Relaxed surfaces of VTiO4 (P21/m)

Miller indices refer to the conventional cell with roughly a = 3.7 Å, b = 3.8 Å, c = 9.5 Å, beta = 89.0°. A slab's termination, or an adsorbate's site, needn't be the most stable one. Unless it was free, the lattice is the bulk crystal's, which may come from another functional.

A (10-1) slab (32 O, 8 Ti and 8 V atoms, net moment 8 μB), relaxed in r2SCAN+rVV10:
48
Lattice="3.7961 0 0 0 10.2397 0 0 0 27.4094" pbc="T T F"
O 2.847 7.828 7.395
O 0.949 2.504 7.464
O 0.949 5.676 8.082
O 2.847 0.545 8.227
Ti 2.847 6.157 8.294
V 0.949 1.028 8.39
O 2.847 4.209 8.744
V 2.847 8.97 8.713
O 0.949 9.371 8.708
Ti 0.949 3.798 8.875
O 2.847 7.143 9.745
O 0.949 2.053 9.849
O 0.949 4.281 10.808
O 2.847 9.424 10.767
O 0.949 7.214 11.716
Ti 2.847 7.594 11.697
O 2.847 2.063 11.769
V 0.949 2.455 11.784
V 2.847 0.243 12.188
O 0.949 0.639 12.238
Ti 0.949 5.344 12.318
O 2.847 5.742 12.294
O 2.847 8.71 13.136
O 0.949 3.524 13.188
O 2.847 0.677 14.222
O 0.949 5.731 14.274
O 0.949 8.698 15.116
Ti 2.847 9.097 15.092
O 2.847 3.563 15.171
V 0.949 3.958 15.222
V 2.847 1.746 15.626
O 0.949 2.138 15.64
Ti 0.949 6.847 15.713
O 2.847 7.227 15.693
O 0.949 5.017 16.643
O 2.847 10.16 16.602
O 2.847 2.149 17.561
O 0.949 7.297 17.665
Ti 2.847 0.403 18.534
O 2.847 5.07 18.701
V 0.949 5.471 18.697
O 0.949 10.231 18.665
V 2.847 3.173 19.02
Ti 0.949 8.284 19.116
O 0.949 3.656 19.182
O 2.847 8.764 19.327
O 2.847 1.697 19.946
O 0.949 6.612 20.014

A (010) slab (48 O, 12 Ti and 12 V atoms, net moment 12 μB), relaxed in r2SCAN+rVV10:
72
Lattice="7.4023 0 0 -0.1731 9.4785 0 0 0 24.1902" pbc="T T F"
O -0.041 3.078 7.031
O 3.663 3.197 7.139
O 1.871 1.502 7.192
O 5.468 1.5 7.215
O -0.163 8.928 7.186
O 1.755 5.364 7.316
O 5.49 5.381 7.321
O 3.505 8.78 7.397
V 7.354 1.09 7.454
V 3.665 1.177 7.513
Ti 1.804 3.562 7.477
Ti 5.517 3.583 7.485
V 3.64 8.301 9.042
Ti 1.721 5.889 9.085
Ti 5.484 5.937 9.088
O 5.504 7.917 9.125
O 1.76 3.825 9.247
O 5.532 3.819 9.249
O -0.087 6.305 9.198
O 3.591 6.393 9.18
O 1.671 7.951 9.183
V -0.046 8.413 9.195
O -0.008 0.832 9.25
O 3.684 0.835 9.261
O 1.77 5.471 11.072
O 5.447 5.478 11.071
O -0.153 8.736 11.1
O 3.591 8.733 11.064
V 3.515 1.101 11.158
V 7.207 1.108 11.228
O 1.797 1.487 11.184
O 5.494 1.5 11.177
O 3.638 3.12 11.184
O 7.341 3.114 11.212
Ti 1.79 3.549 11.237
Ti 5.492 3.558 11.225
Ti 1.754 5.921 12.906
Ti 5.454 5.911 12.918
O 3.605 6.356 12.931
V 3.739 8.361 12.915
O 3.697 0.733 13.043
O -0.094 6.349 12.959
O 1.747 7.982 12.959
O 5.452 7.969 12.966
V 0.029 8.368 12.985
O 7.355 0.736 13.079
O 1.774 3.998 13.07
O 5.499 3.991 13.072
V 3.59 1.056 14.948
O 3.631 3.164 14.945
O 1.784 5.644 14.896
O 5.414 5.65 14.894
O -0.141 8.634 14.882
O 3.552 8.637 14.893
O 1.872 1.518 14.96
O 5.442 1.552 15.018
O -0.047 3.076 14.963
V 7.306 1.168 15.101
Ti 5.462 3.532 15.055
Ti 1.822 3.58 15.058
V -0.121 8.292 16.63
O 0.039 0.689 16.746
Ti 1.74 5.907 16.666
Ti 5.429 5.886 16.658
V 3.592 8.379 16.689
O 1.788 4.105 16.827
O 5.456 4.088 16.822
O 5.478 7.969 16.928
O 3.707 0.542 16.957
O 7.283 6.272 17.004
O 1.673 7.967 16.951
O 3.584 6.391 17.112
